Relaxed point defects in Hg2Cd2ZnTe5 (I-4m2)

Each is one defect in a periodic cell, named by the atoms that it adds and removes. Nearby atoms may have rearranged, and its site needn't be the most stable one. Unless it was free, the lattice is the bulk crystal's, which may come from another functional.

Hg in place of one Te atom (Cd10Hg11Te24Zn5, charge -3, atomic moments summing to 0.6 μB), relaxed in r2SCAN+rVV10:
50
Lattice="9.0716 4.5358 0 4.5358 -9.0716 0 2.2679 2.2679 -16.1781" pbc="T T T"
Te 6.764 -4.513 -14.752
Te 11.305 -4.539 -14.803
Te 6.787 -0.014 -14.795
Te 11.298 4.546 -14.82
Te 11.328 -0.018 -14.746
Cd 9.06 -4.535 -13.069
Cd 4.479 -0.072 -13.127
Cd 9.034 -0.047 -13.061
Cd 9.026 4.57 -13.108
Cd 13.569 -0.017 -12.98
Te 4.521 2.217 -11.515
Te 9.12 2.267 -11.47
Te 8.944 -2.29 -11.39
Te 13.788 -2.332 -11.405
Te 4.674 -2.236 -11.411
Hg 11.372 -2.218 -9.948
Hg 11.441 2.096 -9.766
Hg 6.813 2.392 -9.838
Hg 7.386 -6.544 -9.094
Hg 7.069 -2.482 -9.018
Hg 5.279 -4.637 -8.88
Te 11.247 -4.444 -8.121
Te 2.229 -0.133 -8.098
Te 11.463 -0.112 -8.021
Te 6.754 0.193 -8.015
Hg 8.494 -4.691 -7.263
Hg 9.098 -0.089 -6.421
Hg 9.015 4.555 -6.444
Hg 4.434 0.1 -6.311
Hg 6.03 -4.353 -6.027
Te 9.088 -2.435 -4.857
Te 4.507 -6.717 -4.828
Te 4.542 2.456 -4.774
Te 4.472 -2.223 -4.695
Te 9.054 2.255 -4.748
Cd 6.786 -6.844 -3.19
Cd 6.848 -2.21 -3.186
Cd 11.302 -2.245 -3.187
Cd 2.219 -2.246 -3.06
Cd 6.757 2.246 -3.12
Te 6.797 -4.528 -1.481
Te 11.32 -4.515 -1.443
Te 2.234 0.035 -1.402
Te 6.801 -0.009 -1.406
Te 11.33 -0.016 -1.418
Zn 4.56 -4.546 -0.037
Zn 9.044 -4.528 -0.037
Zn 13.567 -4.488 -0.008
Zn 4.515 -0.018 -0.023
Zn 9.066 -0.024 0.001

Cd in place of one Te atom (Cd11Hg10Te24Zn5, charge +2), loosely relaxed in r2SCAN+rVV10:
50
Lattice="9.0716 4.5358 0 4.5358 -9.0716 0 2.2679 2.2679 -16.1781" pbc="T T T"
Zn 6.789 -2.233 -16.163
Te 6.794 -4.532 -14.81
Te 11.347 -4.521 -14.808
Te 6.8 0.021 -14.75
Te 11.317 -0.012 -14.791
Te 11.319 4.545 -14.797
Cd 9.066 -4.513 -13.196
Cd 13.601 -0.015 -13.176
Cd 4.507 0.033 -13.147
Cd 9.075 -0.017 -13.104
Cd 9.058 4.527 -13.137
Te 4.432 -2.272 -11.492
Te 13.519 -2.255 -11.453
Te 4.55 2.317 -11.467
Te 9.101 -2.311 -11.442
Te 9.048 2.269 -11.448
Hg 6.787 -7.028 -9.988
Hg 6.756 -2.115 -10.007
Hg 6.798 2.11 -9.796
Hg 11.273 2.408 -9.768
Hg 11.31 -2.252 -9.688
Cd 6.34 -4.553 -8.386
Te 11.215 -4.612 -8.172
Te 6.838 -0.112 -8.081
Te 11.343 0.073 -8.142
Te 2.194 0.086 -8.037
Hg 4.538 -0.007 -6.515
Hg 8.905 4.496 -6.457
Hg 9.113 0.058 -6.407
Hg 4.275 -4.517 -6.213
Hg 9.454 -4.555 -6.062
Te 4.551 -6.845 -4.781
Te 4.564 -2.21 -4.749
Te 9.041 -2.208 -4.736
Te 4.488 2.182 -4.727
Te 9.06 2.285 -4.746
Cd 2.268 -2.279 -3.078
Cd 11.347 -2.242 -3.074
Cd 6.789 2.247 -3.067
Cd 6.764 -6.792 -3.02
Cd 6.792 -2.285 -3.013
Te 6.789 -4.538 -1.382
Te 11.344 -4.531 -1.446
Te 2.283 -0.016 -1.416
Te 6.799 -0.002 -1.399
Te 11.334 0.008 -1.406
Zn 9.088 -4.526 -0.036
Zn 0.011 0.006 -0.037
Zn 4.542 0.006 -0.008
Zn 9.056 -0.017 -0.005

Cd in place of one Te atom (Cd11Hg10Te24Zn5, charge -2), loosely relaxed in r2SCAN+rVV10:
50
Lattice="9.0716 4.5358 0 4.5358 -9.0716 0 2.2679 2.2679 -16.1781" pbc="T T T"
Zn 6.841 2.259 -16.171
Te 6.745 -4.498 -14.761
Te 11.372 -4.522 -14.756
Te 6.795 -0.036 -14.821
Te 11.304 -0.011 -14.798
Te 11.237 4.556 -14.845
Cd 4.444 0.055 -13.214
Cd 9.068 -4.485 -13.115
Cd 9.032 0.021 -13.083
Cd 13.52 -0.026 -13.014
Cd 9.088 4.697 -12.968
Te 4.568 -2.166 -11.57
Te 4.592 2.285 -11.542
Te 9.187 2.307 -11.453
Te 9.211 -2.237 -11.427
Te 13.975 -2.176 -11.272
Hg 6.953 -2.647 -9.78
Hg 11.63 -2.467 -9.796
Hg 6.91 2.397 -9.818
Hg 11.497 2.269 -9.675
Hg 7.95 -5.836 -9.019
Cd 5.416 -4.249 -8.282
Te 6.926 -0.036 -8.271
Te 2.321 0.217 -8.33
Te 11.591 -0.08 -8.065
Te 11.068 -4.533 -8.021
Hg 9.075 4.408 -6.887
Hg 4.592 -0.002 -6.701
Hg 7.578 -4.91 -6.381
Hg 9.106 -0.092 -6.439
Hg 4.899 -4.695 -5.529
Te 8.971 -2.544 -5.028
Te 9.059 2.277 -4.871
Te 4.504 2.185 -4.804
Te 4.428 -2.074 -4.679
Te 13.5 -2.717 -4.602
Cd 11.094 -2.339 -3.183
Cd 6.851 -2.218 -3.222
Cd 6.792 2.3 -3.196
Cd 6.818 -6.927 -3.093
Cd 2.131 -2.201 -3.07
Te 6.767 -4.547 -1.528
Te 6.806 0.011 -1.496
Te 11.283 -0.038 -1.519
Te 11.255 -4.551 -1.443
Te 2.235 -0.012 -1.307
Zn 4.506 -4.569 -0.094
Zn 9.052 -0.005 -0.055
Zn 8.994 -4.561 -0.03
Zn 13.508 -4.481 -0.003

Cd in place of one Te atom (Cd11Hg10Te24Zn5, charge -4), relaxed in r2SCAN+rVV10:
50
Lattice="9.0716 4.5358 0 4.5358 -9.0716 0 2.2679 2.2679 -16.1781" pbc="T T T"
Te 6.857 -4.513 -14.807
Te 11.332 -0.005 -14.83
Te 6.826 0.052 -14.795
Te 11.371 4.559 -14.801
Te 11.357 -4.525 -14.747
Cd 13.606 -0.089 -13.152
Cd 9.107 0.023 -13.068
Cd 9.123 4.55 -13.053
Cd 9.101 -4.54 -12.988
Cd 4.551 0.052 -13.039
Te 4.722 -2.332 -11.586
Te 13.809 -2.276 -11.42
Te 8.865 -2.217 -11.441
Te 4.272 2.27 -11.369
Te 8.995 2.279 -11.387
Hg 11.333 -2.51 -10.127
Hg 11.473 1.855 -9.986
Hg 6.52 2.272 -9.661
Hg 8.067 -4.219 -9
Hg 5.472 -2.812 -8.537
Hg 6.008 -6.337 -8.423
Te 2.767 -0.313 -8.317
Te 11.286 -0.263 -8.136
Te 6.95 -0.06 -8.149
Te 11.107 -4.469 -8.047
Hg 9.247 4.41 -7.547
Cd 4.545 -4.584 -6.444
Hg 4.804 0.023 -6.298
Hg 9.085 0.222 -6.33
Hg 7.399 -4.395 -6.065
Te 13.593 -2.456 -4.883
Te 9.123 2.596 -4.86
Te 9.168 -2.176 -4.784
Te 4.626 2.388 -4.814
Te 4.516 -2.281 -4.635
Cd 6.811 -6.833 -3.294
Cd 6.913 -2.229 -3.157
Cd 11.425 -2.229 -3.154
Cd 6.888 2.267 -3.197
Cd 2.192 -2.222 -3.094
Te 6.831 -4.562 -1.504
Te 11.339 -4.53 -1.452
Te 6.83 0.038 -1.443
Te 11.38 0.026 -1.422
Te 2.273 0.065 -1.434
Zn 4.529 -9.031 -0.034
Zn 9.064 -4.569 -0.045
Zn 4.599 -4.485 -0.032
Zn 4.549 0.048 -0.032
Zn 9.102 0.02 -0.028

Cd in place of one Te atom (Cd11Hg10Te24Zn5, charge +1, atomic moments summing to 0.6 μB), relaxed in r2SCAN+rVV10:
50
Lattice="9.0716 4.5358 0 4.5358 -9.0716 0 2.2679 2.2679 -16.1781" pbc="T T T"
Zn 11.315 2.25 -16.169
Te 6.762 -4.551 -14.794
Te 11.342 -4.542 -14.802
Te 6.782 -0.032 -14.788
Te 11.31 -0.026 -14.777
Te 11.296 4.523 -14.785
Cd 9.056 -4.586 -13.182
Cd 4.5 -0.078 -13.151
Cd 9.043 -0.059 -13.114
Cd 13.582 -0.1 -13.119
Cd 9.047 4.507 -13.097
Te 4.418 -2.342 -11.455
Te 4.577 2.216 -11.532
Te 9.052 2.221 -11.455
Te 9.089 -2.35 -11.442
Te 13.652 -2.311 -11.407
Hg 6.74 -1.956 -10.032
Hg 6.94 -6.561 -9.777
Hg 11.372 -2.195 -9.789
Hg 6.781 2.21 -9.801
Hg 11.239 2.307 -9.698
Te 11.283 -4.545 -8.171
Te 2.193 0.123 -8.167
Cd 6.776 -4.399 -8.088
Te 11.436 0.018 -8.074
Te 6.789 -0.034 -8.049
Hg 4.415 -0.084 -6.51
Hg 9.152 0.021 -6.467
Hg 9.035 4.533 -6.451
Hg 4.641 -4.404 -6.33
Hg 9.379 -4.582 -6.18
Te 4.481 -6.788 -4.8
Te 8.978 -2.234 -4.77
Te 4.446 2.173 -4.758
Te 9.008 2.27 -4.78
Te 4.458 -2.18 -4.651
Cd 6.702 -6.823 -3.083
Cd 11.286 -2.27 -3.122
Cd 6.745 2.242 -3.101
Cd 2.148 -2.276 -3.048
Cd 6.748 -2.278 -3.037
Te 11.3 -4.544 -1.462
Te 6.777 -4.562 -1.425
Te 2.221 -0.004 -1.405
Te 6.784 -0.002 -1.405
Te 11.294 -0.026 -1.426
Zn 4.5 -4.553 -0.034
Zn 13.553 -4.551 -0.026
Zn 9.051 -4.543 -0.031
Zn 4.503 -0.023 -0.015

Cd in place of one Te atom (Cd11Hg10Te24Zn5, charge -1, atomic moments summing to 0.6 μB), relaxed in r2SCAN+rVV10:
50
Lattice="9.0716 4.5358 0 4.5358 -9.0716 0 2.2679 2.2679 -16.1781" pbc="T T T"
Zn 15.821 -2.239 -16.153
Te 11.31 -4.549 -14.817
Te 6.846 -0.027 -14.813
Te 11.305 0.003 -14.82
Te 11.274 4.542 -14.796
Te 6.78 -4.517 -14.744
Cd 4.525 0.009 -13.225
Cd 9.08 -4.514 -13.084
Cd 9.076 0.042 -13.074
Cd 13.541 -0.037 -13.097
Cd 9.019 4.465 -13.095
Te 4.378 -2.226 -11.565
Te 13.498 -2.329 -11.478
Te 4.667 2.225 -11.536
Te 9.175 -2.23 -11.447
Te 9.072 2.262 -11.349
Hg 6.865 -6.636 -9.971
Hg 6.739 -2.299 -10.008
Hg 11.369 -2.31 -9.568
Hg 11.353 2.193 -9.607
Hg 6.809 2.397 -9.624
Cd 6.563 -4.468 -8.429
Te 6.875 -0.056 -8.169
Te 2.187 0.106 -8.186
Te 10.888 -4.523 -7.909
Te 11.749 -0.023 -7.935
Hg 8.879 4.497 -6.651
Hg 4.523 -0.004 -6.608
Hg 9.243 -0.004 -6.587
Hg 8.072 -4.622 -6.063
Hg 5.176 -4.506 -5.983
Te 9.059 2.265 -4.853
Te 9.078 -2.232 -4.805
Te 4.505 -6.95 -4.738
Te 4.507 -2.115 -4.675
Te 4.544 2.161 -4.728
Cd 6.792 -6.92 -3.096
Cd 2.183 -2.261 -3.115
Cd 11.304 -2.264 -3.101
Cd 6.847 -2.18 -3.104
Cd 6.84 2.281 -3.131
Te 6.802 -4.551 -1.513
Te 11.317 -4.533 -1.432
Te 2.214 -0.048 -1.366
Te 6.798 0.043 -1.406
Te 11.34 0.008 -1.432
Zn 4.568 -4.556 -0.048
Zn 9.035 -4.543 -0.046
Zn 4.514 -0.02 -0.024
Zn 9.072 0.009 -0.027

Cd in place of one Te atom (Cd11Hg10Te24Zn5, charge -3, atomic moments summing to 0.6 μB), relaxed in r2SCAN+rVV10:
50
Lattice="9.0716 4.5358 0 4.5358 -9.0716 0 2.2679 2.2679 -16.1781" pbc="T T T"
Te 11.277 -4.555 -14.781
Te 6.775 -4.535 -14.765
Te 6.796 -0.027 -14.788
Te 11.305 -0.013 -14.778
Te 11.289 4.539 -14.824
Cd 4.48 -0.009 -13.14
Cd 9.04 -0.027 -13.055
Cd 13.554 -0.015 -13.051
Cd 9.024 4.544 -13.121
Cd 9.038 -4.543 -13.023
Te 13.69 -2.317 -11.453
Te 4.596 -2.23 -11.495
Te 8.919 -2.261 -11.384
Te 4.488 2.218 -11.446
Te 9.1 2.278 -11.449
Hg 11.326 -2.249 -9.909
Hg 6.803 2.448 -9.792
Hg 11.423 2.156 -9.749
Hg 6.944 -6.496 -9.357
Hg 6.795 -2.414 -9.232
Cd 5.24 -4.502 -8.51
Te 11.111 -4.425 -8.065
Te 2.31 -0.086 -8.107
Te 11.513 -0.097 -8.041
Te 6.888 0.218 -8.047
Hg 8.222 -4.545 -7.558
Hg 9.003 4.536 -6.592
Hg 4.563 0.165 -6.352
Hg 9.082 -0.083 -6.257
Hg 6.054 -4.644 -5.773
Te 9.094 -2.508 -4.887
Te 4.518 -2.216 -4.776
Te 4.571 2.517 -4.814
Te 4.488 -6.919 -4.685
Te 9.09 2.302 -4.745
Cd 6.877 -6.913 -3.17
Cd 6.855 -2.225 -3.212
Cd 11.235 -2.275 -3.13
Cd 2.306 -2.242 -3.111
Cd 6.758 2.222 -3.147
Te 6.797 -4.55 -1.495
Te 11.303 -4.56 -1.423
Te 2.257 -0.013 -1.374
Te 6.805 -0.023 -1.424
Te 11.34 -0.005 -1.434
Zn 4.565 -4.56 -0.042
Zn 9.031 -4.55 -0.034
Zn 13.561 -4.511 -0.021
Zn 4.536 -0.029 -0.006
Zn 9.074 -0.017 -0.027

Zn in place of one Te atom (Cd10Hg10Te24Zn6, charge -2), loosely relaxed in r2SCAN+rVV10:
50
Lattice="9.0716 4.5358 0 4.5358 -9.0716 0 2.2679 2.2679 -16.1781" pbc="T T T"
Zn 15.837 -2.21 -16.14
Zn 11.337 2.232 -16.136
Te 11.351 -4.518 -14.788
Te 11.3 -0.055 -14.763
Te 6.863 -0.021 -14.828
Te 11.256 4.55 -14.8
Te 6.787 -4.511 -14.702
Cd 4.527 -0.006 -13.269
Cd 9.114 -4.453 -13.044
Cd 13.539 -0.116 -13.033
Cd 9.06 -0.033 -13.014
Cd 9.038 4.547 -13.017
Te 4.271 -2.233 -11.623
Te 4.806 2.214 -11.617
Te 9.064 2.26 -11.376
Te 8.951 -2.255 -11.318
Te 13.73 -2.309 -11.31
Hg 7.298 -6.288 -9.787
Hg 6.329 -2.785 -9.801
Hg 11.341 -2.276 -9.769
Hg 11.292 2.244 -9.554
Hg 6.862 2.292 -9.542
Te 6.806 -0.19 -8.205
Te 2.259 0.189 -8.204
Zn 6.812 -4.534 -8.121
Te 11.079 -4.501 -7.973
Te 11.591 -0.039 -7.985
Hg 9.124 -0.074 -6.59
Hg 4.533 -0.005 -6.56
Hg 9.014 4.606 -6.585
Hg 8.489 -4.93 -6.325
Hg 5.114 -4.151 -6.342
Te 9.067 2.263 -4.873
Te 4.522 -6.719 -4.843
Te 9.055 -2.357 -4.848
Te 4.453 -2.09 -4.571
Te 4.586 2.068 -4.564
Cd 11.319 -2.248 -3.193
Cd 6.708 -6.898 -3.131
Cd 6.859 -2.232 -3.13
Cd 6.932 2.27 -3.055
Cd 2.121 -2.284 -3.04
Te 6.807 -4.569 -1.493
Te 11.343 -4.487 -1.443
Te 6.836 -0.009 -1.384
Te 11.326 -0.037 -1.394
Te 2.219 -0.014 -1.349
Zn 9.055 -4.549 -0.052
Zn 4.576 -4.565 -0.035
Zn 4.543 0.01 -0.009

Zn in place of one Te atom (Cd10Hg10Te24Zn6, charge -4), relaxed in r2SCAN+rVV10:
50
Lattice="9.0716 4.5358 0 4.5358 -9.0716 0 2.2679 2.2679 -16.1781" pbc="T T T"
Zn 6.84 -2.282 -16.174
Zn 15.844 -2.242 -16.148
Te 11.271 -4.577 -14.814
Te 6.834 -0.017 -14.781
Te 11.361 0.008 -14.837
Te 11.317 4.539 -14.779
Te 6.794 -4.529 -14.736
Cd 4.533 -0.054 -13.103
Cd 9.128 0.052 -13.113
Cd 9.003 4.451 -13.134
Cd 9.077 -4.571 -13.014
Cd 13.559 0.013 -13.045
Te 13.586 -2.348 -11.566
Te 9.1 -2.214 -11.532
Te 4.589 2.194 -11.477
Te 4.575 -2.265 -11.441
Te 9.113 2.26 -11.402
Hg 11.36 -2.287 -9.806
Hg 6.774 -6.49 -9.692
Hg 6.823 2.36 -9.664
Hg 11.432 2.131 -9.64
Hg 6.953 -2.649 -9.537
Te 2.373 -0.018 -8.174
Te 6.688 0.005 -8.157
Zn 6.689 -4.635 -8.116
Te 11.293 -4.466 -8.018
Te 11.38 -0.115 -7.996
Hg 8.612 -4.233 -6.626
Hg 8.974 0.004 -6.575
Hg 9.161 4.575 -6.592
Hg 4.924 -4.713 -6.43
Hg 4.522 0.07 -6.332
Te 9.041 2.283 -4.801
Te 4.545 2.407 -4.753
Te 4.471 -2.28 -4.722
Te 4.47 -6.955 -4.599
Te 9.086 -2.131 -4.624
Cd 6.836 -6.864 -3.138
Cd 2.21 -2.242 -3.133
Cd 6.747 -2.23 -3.131
Cd 6.782 2.222 -3.138
Cd 11.299 -2.283 -2.987
Te 6.794 -4.548 -1.452
Te 11.314 -4.597 -1.373
Te 2.228 -0.015 -1.387
Te 6.795 -0.003 -1.382
Te 11.368 0.048 -1.388
Zn 9.032 -4.563 -0.02
Zn 4.506 -0.035 -0.022
Zn 9.091 0.023 -0.023

Zn in place of one Te atom (Cd10Hg10Te24Zn6, charge +1, atomic moments summing to 0.6 μB), loosely relaxed in r2SCAN+rVV10:
50
Lattice="9.0716 4.5358 0 4.5358 -9.0716 0 2.2679 2.2679 -16.1781" pbc="T T T"
Zn 6.81 -2.267 -16.165
Zn 11.331 2.232 -16.144
Te 11.352 -4.551 -14.797
Te 6.787 -4.543 -14.766
Te 11.319 -0.046 -14.764
Te 11.326 4.522 -14.773
Te 6.796 -0.024 -14.747
Cd 9.082 -4.61 -13.155
Cd 4.511 -0.133 -13.109
Cd 9.065 -0.086 -13.075
Cd 13.595 -0.133 -13.108
Cd 9.061 4.475 -13.1
Te 4.602 2.181 -11.512
Te 4.415 -2.396 -11.406
Te 9.096 -2.38 -11.402
Te 13.641 -2.347 -11.395
Te 9.059 2.201 -11.428
Hg 6.745 -2.038 -9.98
Hg 6.964 -6.434 -9.809
Hg 11.373 -2.155 -9.738
Hg 6.791 2.141 -9.749
Hg 11.214 2.296 -9.633
Zn 6.57 -4.459 -8.288
Te 11.287 -4.563 -8.174
Te 2.214 0.186 -8.207
Te 6.817 -0.1 -8.006
Te 11.492 0.03 -8.006
Hg 4.396 -0.096 -6.514
Hg 9.077 4.578 -6.459
Hg 4.91 -4.333 -6.399
Hg 9.191 0.029 -6.433
Hg 9.446 -4.588 -6.136
Te 4.487 -6.722 -4.83
Te 9.013 2.302 -4.782
Te 4.468 -2.194 -4.651
Te 8.99 -2.243 -4.743
Te 4.451 2.163 -4.739
Cd 6.683 -6.823 -3.09
Cd 11.32 -2.251 -3.104
Cd 6.757 2.233 -3.072
Cd 2.155 -2.301 -3.047
Cd 6.752 -2.284 -3.024
Te 6.791 -4.57 -1.413
Te 11.339 -4.539 -1.439
Te 2.251 -0.011 -1.411
Te 6.798 -0.014 -1.381
Te 11.325 -0.024 -1.383
Zn 9.068 -4.557 -0.036
Zn 13.605 -4.532 -0.006
Zn 4.507 -0.031 -0.001

Zn in place of one Te atom (Cd10Hg10Te24Zn6, charge -1, atomic moments summing to 0.6 μB), loosely relaxed in r2SCAN+rVV10:
50
Lattice="9.0716 4.5358 0 4.5358 -9.0716 0 2.2679 2.2679 -16.1781" pbc="T T T"
Zn 11.341 2.272 -16.17
Zn 15.85 -2.247 -16.142
Te 11.36 -4.54 -14.796
Te 6.842 -0.021 -14.789
Te 11.296 -0.013 -14.798
Te 11.304 4.54 -14.758
Te 6.794 -4.527 -14.716
Cd 4.547 -0.008 -13.158
Cd 9.129 -4.496 -13.083
Cd 13.529 -0.043 -13.088
Cd 9.069 0.031 -13.043
Cd 9.057 4.493 -13.044
Te 4.381 -2.254 -11.511
Te 4.675 2.246 -11.514
Te 13.544 -2.297 -11.407
Te 9.117 -2.245 -11.402
Te 9.059 2.264 -11.33
Hg 6.906 -6.309 -9.97
Hg 6.684 -2.799 -9.978
Hg 11.332 -2.275 -9.582
Hg 6.802 2.253 -9.567
Hg 11.317 2.278 -9.567
Te 6.838 -0.259 -8.237
Te 2.22 0.248 -8.224
Zn 6.8 -4.545 -8.147
Te 11.003 -4.557 -7.932
Te 11.655 0.012 -7.936
Hg 4.537 -0.012 -6.63
Hg 9.128 -0.026 -6.605
Hg 8.989 4.542 -6.605
Hg 8.425 -4.659 -6.166
Hg 5.157 -4.431 -6.177
Te 9.067 2.26 -4.866
Te 4.522 -6.852 -4.771
Te 9.077 -2.238 -4.772
Te 4.514 -2.13 -4.685
Te 4.55 2.11 -4.687
Cd 6.77 -6.901 -3.094
Cd 2.194 -2.278 -3.116
Cd 11.335 -2.259 -3.098
Cd 6.83 -2.205 -3.091
Cd 6.865 2.282 -3.121
Te 6.803 -4.557 -1.485
Te 11.339 -4.53 -1.421
Te 2.236 -0.045 -1.37
Te 6.818 0.036 -1.401
Te 11.34 0.006 -1.408
Zn 4.567 -4.563 -0.019
Zn 9.048 -4.547 -0.04
Zn 4.536 -0.012 -0.01

Zn in place of one Te atom (Cd10Hg10Te24Zn6, charge -3, atomic moments summing to 0.6 μB), relaxed in r2SCAN+rVV10:
50
Lattice="9.0716 4.5358 0 4.5358 -9.0716 0 2.2679 2.2679 -16.1781" pbc="T T T"
Zn 15.829 -2.221 -16.138
Zn 11.343 2.249 -16.146
Te 11.329 -4.544 -14.804
Te 6.859 -0.03 -14.813
Te 11.324 -0.039 -14.789
Te 11.273 4.551 -14.79
Te 6.785 -4.514 -14.712
Cd 4.534 -0.009 -13.218
Cd 9.108 -4.495 -13.045
Cd 13.542 -0.064 -13.034
Cd 9.09 -0.012 -13.047
Cd 9.025 4.529 -13.048
Te 4.335 -2.225 -11.571
Te 4.749 2.207 -11.575
Te 13.688 -2.315 -11.393
Te 8.998 -2.243 -11.398
Te 9.078 2.259 -11.396
Hg 7.133 -6.371 -9.75
Hg 11.342 -2.277 -9.8
Hg 6.497 -2.708 -9.75
Hg 11.307 2.195 -9.571
Hg 6.859 2.33 -9.578
Te 6.766 -0.106 -8.191
Te 2.289 0.103 -8.192
Zn 6.798 -4.541 -8.132
Te 11.177 -4.466 -7.99
Te 11.491 -0.088 -7.985
Hg 9.058 -0.069 -6.571
Hg 9.068 4.606 -6.564
Hg 4.527 0.007 -6.49
Hg 8.571 -4.74 -6.408
Hg 5.031 -4.326 -6.406
Te 4.503 -6.782 -4.758
Te 9.073 -2.288 -4.759
Te 9.067 2.264 -4.845
Te 4.462 -2.157 -4.614
Te 4.589 2.162 -4.612
Cd 6.758 -6.892 -3.134
Cd 2.158 -2.257 -3.072
Cd 11.321 -2.257 -3.123
Cd 6.824 -2.224 -3.122
Cd 6.9 2.246 -3.078
Te 6.803 -4.565 -1.48
Te 11.334 -4.527 -1.421
Te 2.213 -0.01 -1.357
Te 6.821 -0.008 -1.371
Te 11.332 -0.002 -1.392
Zn 4.568 -4.565 -0.03
Zn 9.048 -4.559 -0.048
Zn 4.52 -0.019 -0.013

Hg in place of one Te atom (Cd20Hg21Te49Zn10, charge +2), relaxed in r2SCAN+rVV10:
100
Lattice="13.6074 -4.5358 0 -4.5358 -13.6074 0 2.2679 2.2679 -16.1781" pbc="T T T"
Zn 11.333 -11.308 -16.164
Zn 2.298 -6.799 -16.148
Zn 11.325 -6.798 -16.146
Zn 2.27 -2.249 -16.148
Te 6.803 -13.601 -14.804
Te 11.334 -13.611 -14.804
Te 2.279 -9.075 -14.768
Te 6.785 -9.064 -14.787
Te 2.277 -4.525 -14.758
Te 6.794 -4.534 -14.772
Te 11.339 -4.519 -14.768
Te 6.808 0.003 -14.781
Te 11.336 -9.064 -14.73
Te 2.267 0.013 -14.732
Cd 9.077 -13.617 -13.16
Cd -0.019 -9.064 -13.158
Cd 4.546 -13.613 -13.128
Cd 4.539 -9.07 -13.097
Cd 9.03 -9.09 -13.11
Cd 9.066 -4.554 -13.116
Cd 0.021 -4.524 -13.09
Cd 4.538 -4.504 -13.094
Cd 13.588 -4.53 -13.092
Cd 4.562 0.037 -13.105
Te 4.548 -11.349 -11.451
Te 4.529 -6.785 -11.459
Te 9.06 -6.822 -11.45
Te 9.063 -2.28 -11.465
Te 8.989 -15.849 -11.422
Te 9.003 -11.373 -11.436
Te 0.062 -11.293 -11.426
Te 0.088 -6.823 -11.439
Te 13.604 -6.797 -11.414
Te 4.542 -2.23 -11.444
Hg -2.278 -11.714 -10.025
Hg 11.355 -10.953 -10.048
Hg 11.315 -6.938 -9.785
Hg 6.796 -6.734 -9.812
Hg 6.8 -2.33 -9.804
Hg 2.282 -2.14 -9.789
Hg 2.333 -11.427 -9.722
Hg 6.754 -11.26 -9.697
Hg 2.345 -6.626 -9.708
Hg 11.245 -2.455 -9.718
Te 6.838 -13.654 -8.182
Te 2.237 -9.036 -8.187
Te 2.391 -13.676 -8.102
Hg 11.321 -13.618 -8.086
Te 6.679 -8.994 -8.104
Te 11.271 -4.668 -8.08
Te 6.806 -4.535 -8.084
Te 2.348 -4.408 -8.079
Te 11.295 -9.12 -7.999
Te 2.309 0.036 -7.996
Hg 0.176 -13.692 -6.459
Hg 13.529 -4.622 -6.47
Hg 0.09 -4.485 -6.491
Hg 4.652 -13.617 -6.39
Hg 4.414 -9.071 -6.389
Hg 8.89 -9.018 -6.45
Hg 4.601 -4.56 -6.359
Hg 9.018 -4.539 -6.366
Hg 8.695 -13.632 -6.151
Hg 0.388 -9.067 -6.151
Te -0.021 -11.412 -4.757
Te -0.057 -6.729 -4.754
Te 9.118 -15.966 -4.749
Te 4.537 -11.344 -4.745
Te 9.1 -11.285 -4.748
Te 4.489 -6.811 -4.719
Te 9.048 -6.815 -4.728
Te -0.005 -2.29 -4.733
Te 4.553 -2.276 -4.728
Te 9.104 -2.273 -4.736
Cd 6.836 -15.887 -3.071
Cd 2.258 -11.351 -3.078
Cd 6.814 -11.313 -3.077
Cd 2.211 -6.772 -3.066
Cd 6.774 -6.808 -3.07
Cd 11.323 -6.831 -3.077
Cd 2.273 -2.268 -3.082
Cd 6.829 -2.264 -3.081
Cd -2.252 -11.321 -3.02
Cd 11.33 -11.343 -3.003
Te -2.268 -13.618 -1.411
Te 2.267 -13.61 -1.421
Te 6.819 -13.601 -1.433
Te -2.257 -9.07 -1.371
Te 2.259 -9.064 -1.433
Te 6.804 -9.066 -1.398
Te 11.332 -9.065 -1.376
Te 11.347 -4.553 -1.43
Te 2.254 -4.522 -1.401
Te 6.804 -4.533 -1.426
Zn 0.004 -13.607 -0.01
Zn 4.541 -13.587 -0.027
Zn 4.519 -9.059 -0.019
Zn 4.538 -4.542 -0.01
Zn 9.082 -4.535 -0.026
Zn -0.006 -0.028 -0.017
